Relaxed point defects in LaOF (Pnma)

Each is one defect in a periodic cell, named by the atoms that it adds and removes. Nearby atoms may have rearranged, and its site needn't be the most stable one. Unless it was free, the lattice is the bulk crystal's, which may come from another functional.

One interstitial Na atom (F16La16NaO16, charge +1), loosely relaxed in r2SCAN:
49
Lattice="-6.4216 0 7.1144 -6.4216 0 -7.1144 -6.4216 -7.7794 0" pbc="T T T"
La -11.461 -6.507 -6.553
F -9.6 -4.795 -6.029
F -6.52 -0.969 -4.524
La -8.22 -2.879 -4.3
O -10.589 -6.885 -4.195
O -10.598 -2.91 -4.107
O -8.669 -4.895 -3.077
O -8.787 -0.977 -2.962
La -11.054 -4.916 -2.932
La -11.083 -0.979 -2.783
La -4.595 -0.979 -2.596
F -13.073 -6.887 -2.37
F -6.641 -2.844 -2.377
F -12.949 -2.844 -2.326
F -9.857 -6.879 -1.212
F -16.236 -6.68 -1.24
F -9.814 -3.052 -1.24
La -14.335 -4.907 -0.796
La -7.91 -4.815 -0.793
La -7.852 -0.974 -0.769
O -11.943 -4.994 -0.7
O -5.52 -4.737 -0.698
O -5.49 -0.976 -0.481
O -11.748 -0.976 -0.348
O -13.812 -6.781 0.53
O -7.363 -6.749 0.514
O -13.784 -2.982 0.517
O -7.393 -2.951 0.532
La -11.461 -3.228 0.56
La -11.429 -6.842 0.769
La -5.009 -2.894 0.771
F -9.602 -4.942 1.08
F -2.981 -0.975 1.187
F -9.051 -0.974 1.304
Na -10.993 -0.975 1.828
F -12.607 -4.896 2.277
F -6.186 -4.835 2.278
F -6.246 -0.977 2.374
La -14.578 -6.85 2.823
La -8.219 -6.847 2.817
La -8.159 -2.878 2.825
O -10.593 -2.844 2.913
O -10.597 -6.818 3.008
O -8.669 -4.836 4.035
La -11.052 -4.813 4.185
O -8.656 -0.978 4.17
F -12.947 -6.89 4.786
F -9.852 -2.849 5.907
La -7.76 -0.973 6.417

One interstitial Na atom (F16La16NaO16, charge -1), loosely relaxed in r2SCAN:
49
Lattice="-6.4216 0 7.1144 -6.4216 0 -7.1144 -6.4216 -7.7794 0" pbc="T T T"
F -6.229 -0.981 -4.934
La -8.152 -2.961 -4.394
O -10.679 -6.758 -4.17
O -10.49 -2.99 -4.184
O -8.506 -0.984 -3.152
O -8.71 -4.818 -3.021
La -10.908 -0.996 -2.96
La -11.088 -4.824 -2.867
La -4.82 -0.985 -2.907
F -13.028 -6.77 -2.395
F -13.09 -3.158 -2.357
F -6.603 -2.977 -2.385
F -9.685 -6.698 -1.263
F -16.151 -6.835 -1.217
F -9.731 -2.908 -1.211
La -7.922 -0.976 -0.89
La -14.222 -4.944 -0.758
La -7.797 -4.793 -0.753
O -11.883 -0.98 -0.679
O -11.86 -4.857 -0.585
O -5.422 -4.888 -0.573
O -5.494 -0.971 -0.628
O -7.347 -6.791 0.458
O -13.776 -2.951 0.453
O -13.775 -6.898 0.635
La -11.202 -6.779 0.645
La -4.784 -2.959 0.637
La -11.416 -2.902 0.649
O -7.348 -2.839 0.624
La -17.83 -6.846 0.652
F -9.489 -0.992 1.132
F -2.861 -0.98 1.062
F -15.825 -4.917 1.151
F -9.396 -4.827 1.161
Na -6.63 -0.979 1.536
F -6.315 -4.891 2.354
F -12.734 -4.847 2.353
La -8.152 -6.775 2.716
O -10.505 -6.762 2.946
La -14.753 -6.741 2.905
O -10.684 -2.98 2.939
La -8.336 -2.984 2.9
F -6.786 -0.931 3.561
O -8.701 -4.921 4.086
O -9.048 -0.989 4.157
La -11.081 -4.92 4.253
F -13.115 -6.539 4.78
F -9.69 -3.049 5.844
La -7.802 -0.976 6.213

One interstitial Na atom (F16La16NaO16, atomic moments summing to 0.5 μB), relaxed in r2SCAN:
49
Lattice="-6.4216 0 7.1144 -6.4216 0 -7.1144 -6.4216 -7.7794 0" pbc="T T T"
F -6.231 -0.981 -4.922
La -8.152 -2.956 -4.392
O -10.673 -6.768 -4.165
O -10.542 -2.948 -4.178
O -8.526 -0.983 -3.136
O -8.735 -4.803 -3.033
La -11.108 -4.831 -2.881
La -10.916 -0.988 -2.91
La -4.795 -0.982 -2.909
F -13.039 -6.784 -2.369
F -13.109 -3.179 -2.352
F -6.617 -2.959 -2.366
F -9.69 -6.692 -1.267
F -16.138 -6.901 -1.211
F -9.719 -2.837 -1.208
La -7.875 -0.975 -0.892
La -14.226 -4.929 -0.761
La -7.805 -4.807 -0.756
O -11.885 -0.978 -0.675
O -5.411 -4.89 -0.579
O -11.838 -4.848 -0.584
O -5.456 -0.975 -0.613
O -7.363 -6.796 0.464
O -13.787 -2.946 0.458
O -13.726 -6.897 0.622
La -11.214 -6.755 0.62
La -4.791 -2.989 0.619
O -7.301 -2.844 0.62
La -17.842 -6.849 0.658
La -11.424 -2.896 0.658
F -9.449 -0.987 1.14
F -2.899 -0.979 1.07
F -15.835 -4.915 1.155
F -9.41 -4.828 1.16
Na -6.583 -0.981 1.505
F -6.328 -4.909 2.354
F -12.75 -4.83 2.355
La -8.155 -6.78 2.723
O -10.548 -6.793 2.94
La -14.745 -6.737 2.902
O -10.675 -2.971 2.949
La -8.328 -2.993 2.899
F -6.731 -0.951 3.486
O -8.729 -4.934 4.08
O -9.009 -0.985 4.147
La -11.106 -4.915 4.237
F -13.125 -6.538 4.78
F -9.694 -3.05 5.842
La -7.816 -0.975 6.235
